Relaxed structures from a DFT study of these cases:
- a Ga dangling bond (backed by two As and one O) with added F near the interface of Al2O3 on cation-terminated In0.5Ga0.5As(001)
- a Ga dangling bond (backed by two As and one O) near the interface of Al2O3 on cation-terminated In0.5Ga0.5As(001)

They can include metastable forms and reference structures, such as a clean host or a free molecule. Learned potentials proposed many of the starting structures, and made any amorphous part.

A periodic cell (Al58As48FGa28H2In28O98, charge -1), relaxed in r2SCAN:
263
Lattice="11.849 0 0 0 11.7451 0 0.4268 0.5867 31.418" pbc="T T T"
In 6.537 5.64 0.028
In 0.484 0.111 0.081
Ga 9.106 3.139 0.095
O 7.897 10.604 0.13
Ga 2.687 3.315 0.252
In 11.441 6.612 0.27
In 6.147 0.075 0.451
Ga 2.931 9.173 0.864
Ga 8.993 9.283 0.855
As 4.405 4.743 1.518
As 7.663 1.821 1.648
As 10.28 4.712 1.65
As 7.555 7.476 1.748
As 1.701 1.678 1.833
As 1.571 7.459 1.81
As 10.569 10.78 1.891
As 4.444 10.643 1.997
In 0.07 3.23 3.137
In 5.947 3.273 3.094
Ga 9.033 0.375 3.22
Ga 3.121 6.084 3.197
Ga 8.914 6.077 3.24
In 6.024 8.985 3.282
In 0.108 9.097 3.309
Ga 3.033 0.356 3.402
As 1.717 4.639 4.642
As 7.662 10.55 4.628
As 4.483 1.807 4.726
As 10.315 1.843 4.702
As 7.558 4.64 4.687
As 4.359 7.611 4.71
As 10.321 7.572 4.677
As 1.712 10.53 4.767
In 6.062 0.255 6.147
In 11.886 0.277 6.121
In 0.119 6.129 6.134
Ga 8.982 9.077 6.139
Ga 3.058 3.218 6.203
Ga 8.95 3.237 6.198
In 6.014 6.165 6.15
Ga 3.054 9.085 6.23
As 1.643 1.7 7.57
As 4.44 4.722 7.609
As 10.363 4.676 7.637
As 7.614 7.637 7.617
As 10.323 10.545 7.611
As 4.443 10.562 7.644
As 7.61 1.747 7.658
As 1.681 7.606 7.652
Ga 3.059 0.325 9.084
Ga 8.992 0.279 9.103
In 0.178 3.22 9.109
F 2.988 3.209 9.12
In 5.956 3.214 9.11
Ga 3.045 6.11 9.108
Ga 8.993 6.159 9.074
In 6.019 9.086 9.122
In 11.918 9.088 9.098
As 7.622 4.697 10.543
As 1.677 10.567 10.542
As 4.459 1.704 10.62
As 10.372 1.745 10.565
As 1.619 4.783 10.637
As 4.423 7.585 10.574
As 10.335 7.608 10.583
As 7.635 10.547 10.579
Ga 3.036 3.247 11.941
Ga 9.004 3.243 11.998
Ga 3.014 9.058 11.969
Ga 8.967 9.057 12.027
In 6.083 0.291 12.062
In 11.945 0.267 12.066
In 6.055 6.152 12.068
In 11.917 6.205 12.138
As 4.407 10.502 13.379
As 1.672 1.837 13.473
As 7.66 1.826 13.505
As 4.415 4.664 13.482
As 10.322 10.5 13.503
As 10.351 4.658 13.565
As 7.661 7.597 13.582
As 1.679 7.69 13.585
Ga 3.081 0.287 14.737
Ga 9.012 0.311 14.897
Ga 3.066 6.136 14.925
In 5.993 9.135 14.906
In 5.979 3.211 14.994
In 11.943 3.224 15.091
Ga 9.013 6.073 15.072
In 11.813 9.024 15.082
As 1.621 10.728 16.218
As 4.508 1.488 16.325
As 7.472 10.776 16.305
As 4.502 7.569 16.396
As 10.384 1.599 16.509
As 7.643 4.551 16.539
As 1.779 4.723 16.481
As 10.383 7.452 16.686
Ga 2.908 9.072 17.406
Ga 8.768 9.129 17.499
Ga 3.084 2.93 17.617
In 6.426 6.459 17.795
In 0.442 0.505 18.021
Ga 8.889 2.842 18.001
O 1.538 8.015 18.155
In 6.097 0.413 18.262
In 0.498 6.202 18.286
O 7.393 8.177 18.397
O 1.642 2.143 18.586
O 7.866 1.512 18.925
O 4.353 3.347 18.942
H 9.652 3.722 19.028
O 2.827 10.038 19.094
O 8.765 10.183 19.128
O 3.395 6.038 19.513
O 4.355 0.716 19.6
Al 1.372 8.999 19.588
O 5.741 10.259 19.679
O 0.752 4.646 19.762
Al 4.605 4.855 19.782
O 6.096 5.846 19.796
Al 7.238 9.316 19.758
O 11.521 9.354 19.836
O 11.691 11.778 19.959
Al 1.18 2.978 20.065
Al 10.217 10.661 20.123
Al 4.063 10.802 20.141
O 11.819 6.982 20.478
Al 4.402 2.263 20.566
Al 8.044 1.491 20.74
O 11.499 2.52 20.819
O 6.305 2.22 20.898
Al 3.13 6.831 20.995
O 2.293 8.336 20.951
O 9.609 0.512 21.113
O 2.628 2.947 21.087
Al 0.493 5.534 21.246
O 7.228 8.229 21.198
Al 11.037 8.361 21.338
O 4.785 4.042 21.372
Al 6.231 6.732 21.359
O 9.625 9.569 21.421
O 8.598 3.114 21.5
Al 11.46 0.86 21.625
O 3.226 10.634 21.803
Al 10.328 3.3 21.939
Al 6.74 3.707 21.905
O 7.378 11.939 21.912
O 2.159 5.678 21.994
O 4.583 6.947 21.987
O 4.336 1.221 22.169
O 10.993 4.925 22.23
O 1.283 0.937 22.385
Al 3.105 4.093 22.431
O 6.961 5.456 22.359
O 9.926 7.409 22.47
Al 8.526 8.572 22.494
O 0.37 9.068 22.524
Al 2.189 9.264 22.47
Al 6.019 1.106 22.598
Al 9.015 11.502 22.797
Al 2.909 12.125 22.813
O 10.897 11.458 23.03
O 11.044 2.336 23.251
O 6.553 2.712 23.355
Al 10.311 6.043 23.485
O 1.639 3.757 23.605
O 2.912 8.112 23.635
O 4.192 4.761 23.695
O 8.579 9.98 23.671
Al 1.073 2.071 23.789
Al 3.837 6.57 23.8
O 7.636 7.7 23.831
Al 11.838 10.238 23.818
O 8.868 1.176 23.943
Al 7.303 6.001 24.045
O 1.82 10.343 24.074
O 8.982 5.187 24.239
O 6.2 0.469 24.366
O 2.831 1.297 24.356
O 11.785 6.37 24.436
Al 7.362 1.785 24.594
Al 1.214 5.115 24.726
O 5.312 6.82 24.729
Al 10.343 1.683 24.895
Al 8.202 8.949 25.094
Al 2.429 8.989 25.099
O 12.123 1.452 25.23
Al 5.07 4.654 25.239
O 6.83 4.795 25.248
O 2.659 5.95 25.249
O 11.048 9.562 25.234
O 6.379 9.551 25.386
O 9.502 7.572 25.554
Al 8.566 4.147 25.71
Al 11.43 7.775 25.705
O 10.267 3.362 25.783
Al 6.107 11.233 25.843
Al 3.725 1.466 25.88
Al 5.423 8.166 25.892
O 4.659 3.029 25.96
O 7.859 2.526 26.059
O 1.271 8.318 26.214
O 3.755 8.761 26.218
O 9.776 0.502 26.268
O 1.064 4.305 26.305
O 4.601 11.803 26.531
O 8.615 9.707 26.691
Al 10.31 10.511 26.696
Al 0.772 1.047 26.837
O 4.559 5.362 26.899
Al 2.649 5.107 27.017
O 11.167 6.564 27.048
O 2.425 1.491 27.12
Al 11.449 3.664 27.091
Al 9.402 6.654 27.055
O 6.596 7.475 27.077
O 12.127 11.174 27.061
O 6.977 12.054 27.196
O 8.745 5.047 27.254
Al 8.487 1.284 27.367
Al 2.626 8.095 27.599
Al 4.885 3.663 27.734
O 11.575 2.063 27.864
O 1.943 6.452 27.98
Al 7.648 8.843 28.03
Al 5.623 6.335 28.127
O 3.133 3.81 28.203
O 10.842 9.452 28.204
Al 12.133 6.204 28.45
O 4.189 7.558 28.408
O 6.067 9.712 28.426
Al 5.444 12.098 28.35
O 4.942 2.088 28.459
O 8.798 2.67 28.53
O 6.287 4.618 28.474
O 8.883 7.47 28.462
Al 0.388 10.408 28.617
Al 8.031 4.225 28.723
O 11.776 4.491 28.685
O 1.985 9.521 28.687
Al 3.109 1.952 28.759
O 9.269 12.055 28.817
O 3.738 11.898 29.139
Al 10.608 1.391 29.235
Al 5.214 8.567 29.429
Al 10.008 8.479 29.458
O 8.452 9.51 29.51
O 6.212 7.12 29.74
O 11.451 7.188 29.672
O 11.782 11.76 29.722
Al 3.046 10.474 29.765
Al 8.105 11.168 29.792
O 6.545 12.026 29.822
O 1.738 2.123 29.906
Al 0.663 3.532 30.024
O 8.345 4.759 30.43
O 10.913 2.672 30.561
O 4.201 9.381 30.583
H 4.136 3.24 30.687
O 1.518 4.652 31.057
O 10.472 8.82 31.173
O 2.156 10.778 31.247

A periodic cell (Al58As48FGa28H2In28O98, net moment 1 μB), relaxed in r2SCAN:
263
Lattice="11.849 0 0 0 11.7451 0 0.4268 0.5867 31.418" pbc="T T T"
In 6.545 5.629 0.012
In 0.477 0.111 0.055
Ga 9.11 3.132 0.093
O 7.891 10.596 0.127
Ga 2.678 3.304 0.232
In 11.447 6.61 0.266
In 6.149 0.069 0.447
Ga 8.991 9.278 0.844
Ga 2.927 9.171 0.855
As 4.402 4.74 1.5
As 10.274 4.715 1.649
As 7.669 1.811 1.655
As 7.554 7.468 1.74
As 1.7 1.665 1.82
As 1.566 7.468 1.825
As 10.566 10.782 1.879
As 4.443 10.635 1.997
In 0.064 3.221 3.107
In 5.943 3.274 3.07
Ga 9.041 0.365 3.226
Ga 3.129 6.079 3.177
Ga 8.907 6.076 3.239
In 6.025 8.972 3.274
In 0.1 9.118 3.312
Ga 3.029 0.349 3.389
As 1.707 4.634 4.611
As 7.657 10.545 4.625
As 4.487 1.798 4.705
As 10.332 1.843 4.706
As 7.55 4.627 4.682
As 4.36 7.594 4.708
As 10.316 7.576 4.669
As 1.708 10.549 4.783
In 6.077 0.272 6.146
Ga 3.059 3.22 6.14
In 0.132 6.137 6.109
Ga 8.977 9.074 6.139
In 11.913 0.318 6.163
Ga 8.937 3.218 6.192
In 6.002 6.138 6.157
Ga 3.047 9.071 6.214
As 1.703 1.751 7.624
As 4.395 4.68 7.593
As 10.359 4.688 7.588
As 1.685 7.599 7.634
As 7.609 7.62 7.618
As 4.45 10.546 7.6
As 10.327 10.554 7.606
As 7.598 1.762 7.67
Ga 3.049 0.224 9.076
Ga 8.979 0.276 9.103
In 11.921 3.205 9.098
Ga 3.069 6.124 9.124
Ga 9.022 6.157 9.077
In 6.018 9.093 9.117
In 11.915 9.075 9.083
In 5.944 3.267 9.186
As 4.423 1.629 10.531
As 1.619 4.726 10.543
As 7.7 4.698 10.538
As 1.643 10.551 10.541
As 10.365 1.711 10.579
As 4.413 7.63 10.565
As 10.355 7.604 10.574
As 7.642 10.532 10.572
F 4.62 4.566 10.701
Ga 3.242 3.396 11.854
In 6.065 0.275 12.044
Ga 9.029 3.244 12.017
In 5.976 6.062 12.016
Ga 3.007 9.07 11.98
In 11.983 0.296 12.113
In 11.934 6.154 12.107
Ga 8.969 9.036 12.053
As 1.748 1.904 13.407
As 4.398 10.51 13.382
As 7.636 1.829 13.48
As 7.637 7.552 13.535
As 10.332 10.504 13.488
As 10.377 4.644 13.571
As 4.426 4.691 13.62
As 1.68 7.653 13.559
Ga 3.062 0.316 14.731
Ga 9 0.305 14.888
In 6.007 9.119 14.886
Ga 3.048 6.15 15.007
In 6.001 3.196 15.06
In 11.984 3.189 15.079
Ga 9.021 6.092 15.065
In 11.816 9.012 15.069
As 1.619 10.726 16.2
As 4.501 1.472 16.34
As 7.462 10.773 16.289
As 4.511 7.593 16.411
As 10.385 1.593 16.486
As 7.681 4.558 16.55
As 1.752 4.717 16.512
As 10.388 7.461 16.681
Ga 2.908 9.087 17.415
Ga 8.766 9.136 17.496
Ga 3.082 2.925 17.633
In 6.435 6.456 17.802
In 0.438 0.495 18.02
Ga 8.908 2.827 18.011
O 1.538 8.023 18.153
In 6.098 0.404 18.283
In 0.494 6.21 18.321
O 7.397 8.179 18.393
O 1.636 2.132 18.588
O 7.87 1.505 18.924
O 4.355 3.346 18.943
H 9.686 3.693 19.036
O 2.821 10.052 19.094
O 8.762 10.188 19.12
O 3.39 6.035 19.512
O 4.354 0.717 19.602
Al 1.371 9.006 19.59
O 5.745 10.264 19.671
O 0.753 4.637 19.773
Al 4.601 4.853 19.785
O 6.093 5.844 19.795
Al 7.241 9.315 19.76
O 11.518 9.348 19.833
O 11.685 11.774 19.953
Al 1.177 2.968 20.072
Al 10.213 10.657 20.124
Al 4.061 10.804 20.147
O 11.816 6.971 20.474
Al 4.403 2.262 20.574
Al 8.044 1.487 20.745
O 11.494 2.512 20.82
O 6.305 2.216 20.896
O 2.292 8.334 20.946
Al 3.127 6.828 20.996
O 9.606 0.505 21.114
O 2.629 2.941 21.088
O 7.224 8.226 21.196
Al 0.492 5.526 21.256
Al 11.033 8.355 21.336
O 4.784 4.038 21.373
Al 6.23 6.728 21.361
O 9.617 9.558 21.412
O 8.597 3.109 21.5
Al 11.456 0.856 21.63
O 3.227 10.629 21.803
Al 10.327 3.296 21.942
Al 6.741 3.702 21.907
O 7.375 11.934 21.914
O 2.158 5.676 21.998
O 4.582 6.942 21.986
O 4.336 1.213 22.17
O 10.99 4.919 22.235
O 1.281 0.931 22.384
Al 3.103 4.088 22.433
O 6.959 5.451 22.359
O 9.925 7.404 22.469
Al 8.524 8.566 22.494
O 0.368 9.062 22.52
Al 2.187 9.259 22.47
Al 6.017 1.099 22.604
Al 9.01 11.5 22.802
Al 2.907 12.118 22.815
O 10.893 11.451 23.03
O 11.042 2.325 23.248
O 6.551 2.707 23.357
Al 10.308 6.04 23.488
O 1.636 3.753 23.603
O 2.911 8.106 23.633
O 4.191 4.754 23.696
O 8.579 9.974 23.67
Al 1.073 2.065 23.789
Al 3.837 6.564 23.8
O 7.634 7.695 23.83
Al 11.836 10.232 23.817
O 8.863 1.175 23.946
Al 7.298 5.997 24.046
O 1.819 10.337 24.071
O 8.979 5.183 24.239
O 6.197 0.466 24.37
O 2.828 1.292 24.356
O 11.785 6.366 24.436
Al 7.357 1.783 24.601
Al 1.214 5.111 24.725
O 5.314 6.812 24.729
Al 10.343 1.676 24.893
Al 8.202 8.943 25.094
Al 2.429 8.984 25.097
O 12.122 1.449 25.23
Al 5.07 4.646 25.239
O 6.829 4.787 25.249
O 11.047 9.555 25.234
O 2.661 5.944 25.251
O 6.379 9.545 25.388
O 9.5 7.564 25.552
Al 8.565 4.141 25.706
Al 11.431 7.77 25.703
O 10.264 3.355 25.778
Al 6.103 11.226 25.845
Al 3.722 1.459 25.88
Al 5.423 8.159 25.89
O 4.659 3.021 25.962
O 7.855 2.521 26.07
O 1.272 8.313 26.214
O 3.755 8.755 26.217
O 9.775 0.495 26.266
O 1.064 4.302 26.306
O 4.597 11.798 26.535
O 8.615 9.698 26.693
Al 10.31 10.503 26.695
Al 0.768 1.044 26.838
O 4.562 5.355 26.901
Al 2.649 5.102 27.017
O 11.166 6.561 27.047
O 2.422 1.486 27.12
Al 11.446 3.661 27.085
Al 9.402 6.646 27.052
O 6.596 7.47 27.078
O 12.123 11.17 27.06
O 6.971 12.047 27.198
O 8.752 5.035 27.254
Al 8.485 1.269 27.361
Al 2.625 8.091 27.596
Al 4.887 3.657 27.733
O 11.576 2.065 27.866
O 1.944 6.447 27.982
Al 7.65 8.832 28.03
Al 5.625 6.327 28.123
O 3.133 3.806 28.206
O 10.841 9.446 28.207
Al 5.439 12.095 28.348
Al 12.133 6.2 28.445
O 4.189 7.554 28.407
O 6.074 9.707 28.437
O 4.941 2.084 28.464
O 8.833 2.655 28.537
O 6.296 4.607 28.472
O 8.884 7.457 28.463
Al 12.231 10.41 28.617
Al 8.041 4.21 28.717
O 11.771 4.49 28.683
O 1.979 9.518 28.688
Al 3.108 1.949 28.754
O 9.256 12.038 28.811
O 3.734 11.895 29.142
Al 10.573 1.409 29.22
Al 5.213 8.56 29.428
Al 10.009 8.469 29.456
O 8.452 9.493 29.519
O 6.209 7.111 29.74
O 11.452 7.179 29.674
O 11.765 11.768 29.716
Al 3.042 10.468 29.76
Al 8.093 11.152 29.784
O 6.539 12.022 29.825
O 1.742 2.126 29.911
Al 0.657 3.53 30.015
O 8.346 4.743 30.43
O 10.91 2.671 30.566
O 4.196 9.375 30.583
H 4.147 3.242 30.683
O 1.507 4.646 31.062
O 10.476 8.812 31.175
O 2.151 10.774 31.244

A periodic cell (Al58As48FGa28H2In28O98, net moment 1 μB), relaxed in r2SCAN:
263
Lattice="11.849 0 0 0 11.7451 0 0.4268 0.5867 31.418" pbc="T T T"
In 6.54 5.635 0.012
In 0.468 0.117 0.055
Ga 9.107 3.14 0.093
O 7.886 10.6 0.127
Ga 2.673 3.318 0.235
In 11.44 6.611 0.266
In 6.139 0.067 0.448
Ga 8.988 9.284 0.846
Ga 2.923 9.182 0.854
As 4.397 4.754 1.505
As 7.662 1.815 1.643
As 10.267 4.721 1.656
As 7.55 7.474 1.74
As 1.694 1.672 1.817
As 1.562 7.476 1.813
As 10.559 10.786 1.887
As 4.439 10.637 2.006
In 0.064 3.225 3.11
In 5.948 3.28 3.061
Ga 9.023 0.374 3.221
Ga 3.123 6.105 3.177
Ga 8.9 6.087 3.247
In 6.022 8.97 3.283
In 0.098 9.113 3.31
Ga 3.018 0.357 3.392
As 1.705 4.658 4.602
As 7.647 10.551 4.629
As 4.498 1.802 4.69
As 10.313 1.854 4.696
As 7.538 4.638 4.688
As 4.352 7.607 4.728
As 10.315 7.58 4.678
As 1.71 10.538 4.778
In 11.894 0.308 6.125
Ga 3.075 3.243 6.103
In 0.1 6.109 6.127
Ga 8.978 9.089 6.143
In 6.006 0.213 6.157
Ga 8.944 3.247 6.194
In 5.993 6.148 6.172
Ga 3.076 9.117 6.255
As 1.687 1.791 7.502
As 7.597 1.721 7.609
As 4.396 4.68 7.631
As 10.354 4.669 7.643
As 1.676 7.595 7.612
As 7.595 7.643 7.617
As 10.329 10.564 7.617
As 4.357 10.632 7.701
Ga 8.946 0.273 9.107
In 6.028 3.219 9.086
Ga 3.042 6.158 9.101
Ga 8.982 6.162 9.078
In 11.902 9.046 9.078
In 5.971 9.117 9.092
In 0.141 3.142 9.158
Ga 2.84 0.474 9.291
F 1.505 1.627 10.45
As 7.616 4.714 10.546
As 10.275 1.735 10.572
As 4.48 1.782 10.597
As 1.67 4.746 10.561
As 4.445 7.573 10.563
As 10.329 7.592 10.579
As 1.656 10.439 10.571
As 7.61 10.523 10.566
In 6.075 0.302 12.047
In 12.01 0.331 11.996
Ga 3.013 3.222 11.991
Ga 8.961 3.238 12.018
Ga 3.017 8.993 11.995
In 6.048 6.147 12.091
In 11.94 6.161 12.097
Ga 8.975 9.066 12.051
As 4.391 10.512 13.352
As 1.67 1.836 13.534
As 7.63 1.823 13.516
As 10.359 4.644 13.546
As 4.405 4.669 13.493
As 10.348 10.536 13.463
As 1.668 7.641 13.582
As 7.661 7.598 13.577
Ga 3.081 0.278 14.771
Ga 9.011 0.295 14.891
In 5.989 9.153 14.895
In 5.964 3.217 15.018
Ga 3.065 6.126 14.959
In 11.933 3.229 15.129
Ga 9.026 6.077 15.072
In 11.792 9.026 15.054
As 1.609 10.708 16.214
As 4.51 1.483 16.341
As 7.466 10.778 16.301
As 4.507 7.58 16.389
As 10.371 1.59 16.508
As 7.651 4.554 16.533
As 1.773 4.723 16.505
As 10.388 7.457 16.68
Ga 2.905 9.067 17.413
Ga 8.764 9.13 17.498
Ga 3.077 2.92 17.633
In 6.428 6.459 17.798
In 0.435 0.494 18.026
Ga 8.885 2.833 18.01
O 1.536 8.017 18.158
In 6.095 0.409 18.285
In 0.499 6.206 18.315
O 7.392 8.178 18.394
O 1.632 2.132 18.589
O 7.863 1.508 18.929
O 4.35 3.345 18.943
H 9.651 3.721 19.025
O 2.826 10.041 19.091
O 8.762 10.186 19.12
O 3.387 6.037 19.509
O 4.347 0.717 19.601
Al 1.37 9.005 19.59
O 5.744 10.267 19.672
O 0.749 4.638 19.769
Al 4.598 4.854 19.784
O 6.089 5.846 19.791
Al 7.239 9.316 19.76
O 11.516 9.35 19.832
O 11.683 11.775 19.959
Al 1.173 2.968 20.072
Al 10.211 10.658 20.126
Al 4.059 10.803 20.145
O 11.812 6.972 20.472
Al 4.398 2.261 20.574
Al 8.039 1.488 20.748
O 11.488 2.515 20.817
O 6.299 2.217 20.899
O 2.288 8.334 20.948
Al 3.124 6.828 20.994
O 9.601 0.506 21.116
O 2.624 2.943 21.087
O 7.221 8.227 21.195
Al 0.488 5.527 21.253
Al 11.03 8.355 21.335
O 4.779 4.039 21.372
Al 6.226 6.729 21.359
O 9.615 9.559 21.412
O 8.592 3.111 21.501
Al 11.451 0.86 21.634
O 3.222 10.63 21.8
Al 10.321 3.298 21.941
Al 6.735 3.704 21.908
O 7.37 11.936 21.916
O 2.154 5.676 21.994
O 4.578 6.943 21.984
O 4.331 1.213 22.171
O 10.987 4.92 22.234
O 1.277 0.933 22.384
Al 3.099 4.09 22.433
O 6.955 5.453 22.357
O 9.922 7.405 22.468
Al 8.521 8.567 22.494
O 0.364 9.064 22.52
Al 2.183 9.26 22.469
Al 6.012 1.101 22.605
Al 9.005 11.503 22.804
Al 2.902 12.118 22.816
O 10.888 11.454 23.032
O 11.038 2.326 23.245
O 6.545 2.709 23.358
Al 10.305 6.041 23.488
O 1.633 3.755 23.604
O 2.908 8.108 23.633
O 4.187 4.758 23.695
O 8.575 9.976 23.669
Al 1.071 2.068 23.79
Al 3.833 6.567 23.8
O 7.63 7.697 23.829
Al 11.832 10.234 23.817
O 8.858 1.178 23.947
Al 7.295 5.999 24.045
O 1.817 10.341 24.069
O 8.976 5.185 24.237
O 6.192 0.469 24.371
O 2.824 1.295 24.356
O 11.781 6.369 24.435
Al 7.352 1.786 24.602
Al 1.21 5.114 24.725
O 5.31 6.815 24.728
Al 10.339 1.679 24.892
Al 8.197 8.946 25.094
Al 2.426 8.988 25.097
O 12.117 1.453 25.23
Al 5.066 4.651 25.239
O 6.826 4.79 25.248
O 11.044 9.558 25.234
O 2.658 5.947 25.25
O 6.375 9.548 25.387
O 9.496 7.568 25.551
Al 8.561 4.144 25.705
Al 11.427 7.774 25.702
O 10.261 3.359 25.776
Al 6.098 11.228 25.845
Al 3.718 1.464 25.88
Al 5.419 8.162 25.89
O 4.655 3.026 25.962
O 7.851 2.525 26.071
O 1.268 8.317 26.212
O 3.752 8.759 26.217
O 9.771 0.498 26.266
O 1.06 4.306 26.305
O 4.593 11.802 26.535
O 8.611 9.702 26.693
Al 10.306 10.507 26.695
Al 0.763 1.048 26.838
O 4.558 5.359 26.902
Al 2.645 5.107 27.017
O 11.162 6.565 27.047
O 2.418 1.492 27.12
Al 11.442 3.666 27.084
Al 9.398 6.65 27.052
O 6.592 7.473 27.078
O 12.118 11.174 27.06
O 6.967 12.051 27.198
O 8.749 5.038 27.253
Al 8.481 1.272 27.361
Al 2.62 8.096 27.596
Al 4.883 3.662 27.733
O 11.571 2.07 27.865
O 1.94 6.452 27.981
Al 7.645 8.836 28.029
Al 5.621 6.331 28.124
O 3.129 3.811 28.206
O 10.836 9.451 28.207
Al 5.434 12.1 28.348
Al 12.129 6.205 28.445
O 4.184 7.558 28.407
O 6.069 9.711 28.433
O 4.938 2.089 28.465
O 8.834 2.659 28.538
O 6.294 4.611 28.472
O 8.879 7.462 28.462
Al 12.225 10.416 28.619
Al 8.039 4.214 28.717
O 11.767 4.494 28.682
O 1.973 9.524 28.688
Al 3.103 1.954 28.754
O 9.25 12.042 28.811
O 3.729 11.901 29.14
Al 10.564 1.419 29.219
Al 5.208 8.566 29.427
Al 10.004 8.474 29.456
O 8.446 9.497 29.519
O 6.204 7.117 29.74
O 11.446 7.183 29.674
O 11.757 11.775 29.716
Al 3.037 10.475 29.758
Al 8.089 11.156 29.785
O 6.533 12.024 29.825
O 1.738 2.133 29.911
Al 0.653 3.536 30.015
O 8.343 4.751 30.429
O 10.906 2.679 30.566
O 4.193 9.383 30.582
H 4.143 3.258 30.685
O 1.5 4.655 31.062
O 10.47 8.817 31.175
O 2.147 10.785 31.242
